Relaxed surfaces of SmRu2B2 (Fddd)

Miller indices refer to the conventional cell with roughly a = 6.4 Å, b = 9.1 Å, c = 10.0 Å. A slab's termination, or an adsorbate's site, needn't be the most stable one. Unless it was free, the lattice is the bulk crystal's, which may come from another functional.

A (111) slab with N added as an adsorbate (B8NRu8Sm4), relaxed in RPBE with the first 11 atoms held:
21
Lattice="5.629 0 0 -1.9345 5.6495 0 0 0 23.7029" pbc="T T F"
Sm 2.927 2.141 6.698
B 1.477 4.488 7.001
Ru 0.087 3.003 7.085
B 0.676 1.346 8.104
Ru 2.979 5.344 8.076
Ru 0.151 5.473 8.275
B -1.309 3.842 8.493
Ru 4.779 2.062 9.492
B 3.532 0.36 9.67
Sm 1.948 3.147 10.055
Sm -0.893 5.284 11.147
B -0.566 2.431 11.552
Ru 3.841 0.703 11.691
B 2.334 4.584 12.728
Ru 0.856 2.951 12.974
B 2.277 1.412 13.074
Ru 3.654 3.043 13.097
Ru 0.931 5.427 14.107
B -0.575 3.77 14.46
Sm -0.05 0.636 14.613
N -0.408 4.735 15.454
